Relaxed surfaces of LiNiVO4 (P4322)

Miller indices refer to the conventional cell with roughly a = 5.8 Å, c = 8.2 Å. A slab's termination, or an adsorbate's site, needn't be the most stable one. Unless it was free, the lattice is the bulk crystal's, which may come from another functional.

A (110) slab (16 Li, 16 Ni, 64 O and 16 V atoms), relaxed in r2SCAN:
112
Lattice="8.1588 0 0 0 8.1876 0 0 0 30.883" pbc="T T F"
O 0.717 4.049 8.144
O 7.342 2.16 8.175
O 2.661 2.289 8.233
Li 3.234 4.206 8.212
O 0.841 0.182 8.308
Li 5.288 2.019 8.279
O 5.416 3.988 8.253
O 7.303 6.065 8.315
O 3.044 6.223 8.278
O 5.116 8.17 8.286
Ni 7.057 0.037 8.415
Ni 1.107 6.124 8.408
V 0.992 1.955 8.597
V 7.118 4.297 8.603
V 4.072 7.207 9.239
O 3.126 0.051 10.291
O 1.071 1.982 10.291
Ni 3.075 2.079 10.284
O 5.102 2.116 10.349
Ni 5.066 4.155 10.313
O 7.065 4.26 10.296
O 5.013 6.183 10.303
O 7.068 0.093 10.379
O 3.05 4.11 10.351
O 1.081 6.126 10.368
Li 0.991 8.131 10.448
Li 7.168 6.288 10.474
V 6.088 1.092 11.361
V 2.06 5.132 11.358
O 5.078 0.044 12.333
Li 0.966 2.085 12.298
Li 7.179 4.143 12.309
O 3.064 6.184 12.331
Ni 3.034 0.039 12.386
O 7.079 2.049 12.369
O 3.118 2.067 12.355
O 1.066 4.178 12.368
O 5.029 4.162 12.365
Ni 5.108 6.191 12.393
O 1.019 8.151 12.447
O 7.125 6.261 12.455
V 4.071 3.111 13.378
V 8.153 7.208 13.439
O 2.998 0.112 14.414
O 7.173 0.065 14.436
Ni 7.108 2.094 14.386
O 5.097 2.161 14.364
Ni 1.037 4.132 14.385
O 3.046 4.061 14.364
O 5.144 6.116 14.417
O 0.975 6.163 14.436
Li 5.046 0.045 14.462
O 1 2.102 14.458
O 7.144 4.125 14.458
Li 3.096 6.184 14.461
V 2.012 1.066 15.437
V 6.132 5.16 15.437
O 1 0.031 16.416
Li 5.046 2.088 16.412
O 7.173 2.068 16.439
Li 3.096 4.136 16.413
O 0.974 4.157 16.439
O 7.144 6.196 16.415
Ni 7.108 0.039 16.488
O 2.998 2.021 16.461
O 5.145 4.203 16.457
Ni 1.037 6.187 16.489
O 3.046 6.259 16.509
O 5.097 8.16 16.509
V 8.154 3.112 17.437
V 4.071 7.21 17.494
O 1.019 2.169 18.43
O 7.125 4.059 18.423
O 3.118 0.067 18.517
O 7.08 0.085 18.505
Ni 3.034 2.094 18.489
O 5.078 2.089 18.542
O 3.064 4.135 18.542
Ni 5.109 4.129 18.481
O 1.064 6.141 18.505
O 5.03 6.158 18.506
Li 0.966 0.048 18.576
Li 7.179 6.177 18.564
V 6.089 1.043 19.514
V 2.058 5.187 19.514
Li 0.99 2.183 20.438
Li 7.17 4.036 20.409
O 5.1 0.018 20.522
O 7.067 2.04 20.5
O 1.081 4.194 20.508
O 3.05 6.209 20.517
O 1.073 0.143 20.582
Ni 3.076 0.053 20.586
O 3.125 2.081 20.586
O 5.012 4.137 20.571
O 7.061 6.067 20.577
Ni 5.063 6.166 20.555
V 4.071 3.115 21.636
V 1 0.151 22.276
V 7.106 6.048 22.27
Ni 7.057 2.096 22.464
Ni 1.108 4.232 22.468
Li 5.271 0.118 22.593
O 0.829 1.918 22.579
O 5.118 2.155 22.59
O 3.043 4.1 22.596
O 7.31 4.273 22.567
O 5.399 6.329 22.614
O 2.674 8.026 22.634
Li 3.264 6.113 22.667
O 0.724 6.28 22.728
O 7.33 8.129 22.689

A (110) slab (16 Li, 16 Ni, 64 O and 16 V atoms), relaxed in r2SCAN:
112
Lattice="8.1588 0 0 0 8.1876 0 0 0 32.9537" pbc="T T F"
O 3.141 2.132 7.352
O 5.018 4.009 7.352
V 4.079 3.07 8.262
Li 4.719 0.091 9.267
O 0.801 1.935 9.347
O 5.206 1.932 9.271
O 2.953 4.209 9.271
O 7.358 4.206 9.347
Li 3.44 6.05 9.267
Ni 7.011 2.284 9.41
Ni 1.147 3.857 9.41
O 5.358 6.275 9.365
O 2.8 8.053 9.365
V 1.909 0.922 10.274
V 6.25 5.218 10.274
Li 4.968 2.005 11.203
Li 3.191 4.135 11.203
O 2.934 1.903 11.276
O 5.225 4.238 11.276
O 7.255 6.232 11.325
O 0.904 8.097 11.325
O 7.164 2.02 11.396
O 0.995 4.121 11.396
O 3.055 6.208 11.443
O 5.104 8.12 11.443
Ni 7.079 0.018 11.527
Ni 1.08 6.122 11.527
V 0 3.07 12.386
V 4.079 7.164 12.42
Ni 3.023 2.038 13.324
Ni 5.136 4.102 13.324
O 3.089 0.013 13.426
O 1.011 2.106 13.367
O 5.076 2.066 13.433
O 7.148 4.035 13.367
O 3.082 4.075 13.433
O 5.07 6.128 13.426
Li 0.976 0.002 13.486
O 7.083 0.065 13.477
O 1.076 6.075 13.477
Li 7.183 6.139 13.486
V 6.066 1.046 14.449
V 2.093 5.095 14.449
Li 0.979 2.045 15.416
O 3.102 2.034 15.423
O 5.056 4.107 15.423
Li 7.179 4.096 15.416
O 3.088 6.149 15.423
O 5.071 8.18 15.423
Ni 3.026 0.002 15.48
O 7.065 1.995 15.459
O 1.094 4.145 15.459
Ni 5.132 6.138 15.48
O 7.144 6.206 15.527
O 1.015 8.122 15.527
V 4.079 3.07 16.435
V 0 7.164 16.519
O 5.094 2.112 17.426
O 3.065 4.028 17.426
Li 5.059 0.002 17.538
O 7.182 0.013 17.531
O 2.985 0.051 17.495
Ni 7.106 2.044 17.473
O 0.992 2.055 17.531
Ni 1.053 4.096 17.473
O 7.167 4.086 17.531
O 0.977 6.128 17.531
Li 3.1 6.139 17.538
O 5.174 6.089 17.495
V 1.986 1.001 18.504
V 6.172 5.14 18.504
O 3.003 1.982 19.476
Li 5.055 2.045 19.468
O 7.169 2.034 19.528
O 0.99 4.107 19.528
Li 3.104 4.096 19.468
O 5.156 4.159 19.476
O 7.162 6.159 19.521
O 0.997 8.169 19.521
Ni 7.102 0.009 19.629
Ni 1.057 6.132 19.629
O 3.068 6.2 19.587
O 5.09 8.129 19.587
V 0 3.07 20.534
V 4.079 7.164 20.568
Ni 2.999 2.029 21.427
Ni 5.16 4.112 21.427
O 1.025 2.114 21.511
O 7.134 4.026 21.511
O 3.085 0.027 21.558
O 4.983 2.138 21.628
O 3.176 4.003 21.628
O 5.074 6.114 21.558
O 7.013 0.144 21.678
O 1.145 5.997 21.678
Li 0.889 0.042 21.751
Li 7.27 6.099 21.751
V 5.989 1.124 22.679
V 2.17 5.016 22.679
Ni 5.227 6.378 23.543
Ni 2.932 7.951 23.543
O 4.88 0.112 23.606
O 6.88 2.181 23.589
O 1.279 3.959 23.589
O 3.278 6.029 23.606
O 1.127 0.115 23.683
Li 0.639 1.956 23.686
Li 7.52 4.184 23.686
O 7.032 6.026 23.683
V 0 7.164 24.691
O 0.938 6.225 25.602
O 7.22 8.103 25.602

A (100) slab (16 Li, 16 Ni, 64 O and 16 V atoms), relaxed in r2SCAN:
112
Lattice="8.1876 0 0 0 11.5401 0 0 0 26.1006" pbc="T T F"
O 6.428 1.449 7.326
O 5.783 4.318 7.321
O 6.428 7.219 7.326
O 5.783 10.088 7.321
Li 4.608 1.387 7.447
Li 4.608 7.157 7.447
O 3.953 0.001 8.641
O 3.904 2.825 8.607
O 3.953 5.771 8.641
O 3.904 8.595 8.607
O 0.112 0.085 8.75
V 7.282 1.464 8.707
O 0.148 2.901 8.714
V 4.964 4.315 8.673
O 0.112 5.855 8.75
V 7.282 7.234 8.707
O 0.148 8.671 8.714
V 4.965 10.086 8.673
Ni 2.01 2.878 8.933
Ni 2.01 8.648 8.933
Li 2.017 0.002 9.022
Li 2.017 5.772 9.022
Ni 4.103 1.383 10.126
O 6.116 1.475 10.075
O 6.11 4.295 10.05
Ni 8.122 4.39 10.077
Ni 4.103 7.153 10.126
O 6.116 7.245 10.075
O 6.11 10.065 10.05
Ni 8.122 10.16 10.077
O 2.017 4.308 10.245
O 2.017 10.078 10.245
O 2.078 1.47 10.265
O 2.078 7.24 10.265
O 4.097 2.901 11.548
O 4.097 8.671 11.548
O 0.042 0.039 11.574
Li 6.131 0.005 11.563
V 0.98 1.461 11.648
Ni 6.124 2.892 11.559
O 8.155 2.872 11.552
V 3.079 4.311 11.646
O 4.022 5.73 11.573
O 0.042 5.809 11.574
Li 6.131 5.776 11.563
V 0.98 7.231 11.648
O 8.155 8.642 11.552
Ni 6.124 8.662 11.559
V 3.079 10.081 11.646
O 4.022 11.5 11.573
O 6.221 1.491 13.042
O 6.024 4.292 13.038
Li 8.18 4.39 13.039
O 6.221 7.261 13.042
O 6.024 10.062 13.038
Li 8.18 10.16 13.039
Li 4.086 1.384 13.062
O 1.93 1.482 13.063
O 2.128 4.283 13.058
Li 4.086 7.154 13.061
O 1.93 7.252 13.062
O 2.128 10.053 13.058
O 8.116 0.044 14.528
V 7.173 1.463 14.455
Ni 2.03 2.882 14.542
O 4.061 2.902 14.549
V 5.074 4.313 14.452
O 4.136 5.735 14.526
Li 2.037 5.769 14.538
O 8.116 5.814 14.528
V 7.173 7.233 14.455
Ni 2.03 8.652 14.542
O 4.061 8.672 14.549
V 5.074 10.083 14.452
Li 2.037 11.539 14.538
O 4.136 11.505 14.526
O 0.003 2.873 14.553
O 0.003 8.643 14.553
O 6.172 4.304 15.836
O 6.172 10.075 15.836
O 6.11 1.466 15.856
O 6.11 7.236 15.856
Ni 4.029 1.384 16.023
O 2.022 4.299 16.025
Ni 0.009 4.391 15.975
Ni 4.029 7.154 16.023
O 2.022 10.069 16.025
Ni 0.009 10.161 15.975
O 2.016 1.479 16.05
O 2.016 7.249 16.05
Li 6.111 0.002 17.079
Li 6.111 5.772 17.079
Ni 6.104 2.896 17.167
Ni 6.104 8.666 17.167
V 0.871 1.458 17.428
O 4.242 2.873 17.387
V 3.188 4.309 17.393
O 4.206 5.689 17.351
V 0.871 7.229 17.428
O 4.242 8.643 17.387
V 3.188 10.08 17.393
O 4.206 11.459 17.351
O 8.047 0.003 17.459
O 7.998 2.949 17.494
O 8.047 5.773 17.459
O 7.998 8.719 17.494
Li 0.515 4.387 18.653
Li 0.515 10.157 18.653
O 1.689 1.456 18.78
O 2.334 4.325 18.774
O 1.689 7.226 18.78
O 2.334 10.095 18.774

A (111) slab (24 Li, 24 Ni, 96 O and 24 V atoms), relaxed in r2SCAN with the first 72 atoms held:
168
Lattice="8.1588 0 0 0 18.2964 0 0 0 27.3347" pbc="T T F"
V 4.079 3.669 11.385
V 0 12.817 11.385
O 1.079 2.248 11.792
O 5.062 2.291 11.824
O 3 6.827 11.783
Li 5.055 6.905 11.777
O 7.177 6.878 11.797
O 0.982 11.439 11.824
O 5.158 11.397 11.792
O 3.097 16.026 11.797
O 7.08 15.975 11.783
Li 0.975 16.053 11.777
Li 7.183 2.291 11.857
Li 3.104 11.439 11.857
V 2.068 0.939 12.274
V 6.148 10.087 12.274
O 0.982 8.736 12.723
Li 3.104 8.736 12.69
O 5.062 17.884 12.723
Li 7.183 17.884 12.69
Li 0.975 4.122 12.77
O 3.097 4.149 12.75
O 7.08 4.2 12.764
O 5.158 8.778 12.755
O 3 13.348 12.764
Li 5.055 13.27 12.77
O 7.177 13.297 12.75
O 1.079 17.927 12.755
V 0 7.358 13.162
V 4.079 16.506 13.162
O 3.077 1.431 13.615
Ni 3.03 5.987 13.616
O 1.016 6.061 13.621
O 7.156 10.579 13.615
Ni 7.11 15.135 13.616
O 5.095 15.209 13.621
Ni 5.129 1.386 13.67
O 7.143 1.435 13.726
O 5.082 5.97 13.684
Ni 1.049 10.534 13.67
O 3.064 10.583 13.726
O 1.003 15.118 13.684
V 6.09 4.603 14.1
V 2.011 13.751 14.1
O 5.082 3.236 14.515
Ni 5.129 7.821 14.53
O 7.143 7.772 14.474
O 1.003 12.385 14.515
O 3.064 16.92 14.474
Ni 1.049 16.969 14.53
O 1.016 3.145 14.578
Ni 3.03 3.219 14.584
O 3.077 7.776 14.585
O 5.095 12.294 14.578
Ni 7.11 12.368 14.584
O 7.156 16.924 14.585
V 0 1.849 15.038
V 4.079 10.997 15.038
O 5.158 0.428 15.444
O 7.08 5.007 15.435
Li 0.975 5.084 15.429
O 3.097 5.058 15.449
O 1.079 9.576 15.444
O 3 14.155 15.435
Li 5.055 14.233 15.429
O 7.177 14.206 15.449
O 0.982 0.47 15.476
Li 3.104 0.47 15.51
O 5.062 9.618 15.476
Li 7.183 9.618 15.51
V 2.068 8.267 15.926
V 6.148 17.415 15.926
O 7.003 2.678 7.296
O 2.923 11.826 7.296
O 3.477 8.783 8.12
O 7.557 17.931 8.12
O 5.225 4.509 8.228
O 1.146 13.657 8.228
Li 3.431 4.369 8.497
Li 7.51 13.517 8.497
V 6.109 3.064 8.555
V 2.03 12.212 8.555
Li 4.752 6.371 8.66
Li 0.672 15.519 8.66
O 5.033 1.737 9.042
O 0.954 10.885 9.042
O 1.199 1.479 9.063
O 2.88 6.059 9.112
O 5.278 10.627 9.063
O 6.96 15.207 9.112
Li 3.138 1.612 9.196
Li 7.217 10.76 9.196
V 0.185 0.102 9.419
V 4.264 9.25 9.419
O 5.337 7.806 9.804
O 1.257 16.954 9.804
Ni 1.024 3.154 10.038
O 7.251 3.385 9.974
O 0.919 7.823 9.998
Ni 5.103 12.302 10.038
O 3.172 12.533 9.974
O 4.999 16.971 9.998
O 3.014 3.36 10.069
Ni 7.165 7.897 10.146
O 7.093 12.508 10.069
Ni 3.086 17.045 10.146
V 1.959 6.471 10.418
V 6.038 15.619 10.418
Ni 5.256 0.597 10.642
Ni 1.176 9.746 10.642
O 7.206 0.472 10.744
O 3.127 9.62 10.744
O 0.926 5.092 10.789
O 5.006 14.24 10.789
O 3.112 0.512 10.958
O 5.106 4.956 11.027
Ni 7.083 5.006 10.982
O 7.192 9.66 10.958
O 1.027 14.104 11.027
Ni 3.003 14.154 10.982
Li 7.239 7.068 16.234
Li 3.16 16.216 16.234
O 7.135 2.313 16.412
O 1.069 6.944 16.416
O 5.109 6.9 16.447
O 3.055 11.461 16.412
O 1.029 16.048 16.447
O 5.148 16.093 16.416
Li 4.951 2.242 16.493
O 2.894 2.458 16.541
Li 0.871 11.39 16.493
O 6.973 11.606 16.541
V 4.152 5.475 16.806
V 0.072 14.623 16.806
Ni 7.08 4.111 17.12
Ni 3.001 13.259 17.12
O 3.11 8.704 17.24
O 7.189 17.852 17.24
Ni 5.116 8.771 17.287
Ni 1.036 17.92 17.287
O 5.198 4.175 17.421
O 7.047 8.698 17.384
O 1.119 13.323 17.421
O 2.968 17.846 17.384
O 0.792 4.283 17.553
O 4.871 13.431 17.553
V 1.808 2.798 17.852
V 5.888 11.947 17.852
Ni 7.003 1.266 18.08
O 3.165 5.835 18.078
Ni 2.924 10.414 18.08
O 7.245 14.984 18.078
O 0.779 1.403 18.21
Ni 1.294 6.142 18.188
O 4.858 10.551 18.21
Ni 5.373 15.29 18.188
O 5.162 1.309 18.43
O 1.083 10.457 18.43
V 8.105 9.037 18.777
V 4.026 18.185 18.777
Li 4.517 3.031 18.944
Li 0.437 12.179 18.944
O 2.698 3.141 19.161
O 0.777 7.577 19.199
O 6.777 12.29 19.161
O 4.856 16.725 19.199
O 3.112 0.294 20.011
O 7.191 9.443 20.011
